Relaxed crystal structures

MnFeB3 (Cmcm), relaxed in r2SCAN:
{"group": "Cmcm", "cell": {"a": 3.073, "b": 17.964, "c": 2.956}, "sites": [["Fe", "4c", 0, 0.0718, 0.25], ["Mn", "4c", 0, 0.795, 0.25], ["B", "4c", 0, 0.3805, 0.25], ["B", "4c", 0, 0.4755, 0.25], ["B", "4c", 0, 0.6733, 0.25]]}
